Relaxed structures: bilayer Ta2AgF12

The layers stand free in vacuum.

One layer alone (1 Ag, 12 F and 2 Ta atoms), relaxed in r2SCAN+rVV10:
15
Lattice="4.9583 -0.0771 0 -2.6439 4.9837 0 0 0 32.4" pbc="T T F"
F 1.326 4.884 16.587
F 0.649 2.081 17.242
Ta -0.214 0.69 18.095
F -1.398 4.508 18.124
F 3.177 1.609 18.537
F 1.286 4.245 19.336
F 0.481 1.467 19.824
Ag 2.092 2.665 20.47
F -1.254 3.939 21.115
F 2.901 1.085 21.601
F 1.007 3.722 22.403
F 0.626 0.902 22.811
Ta -0.559 4.718 22.843
F -1.425 3.33 23.698
F 2.859 0.449 24.351
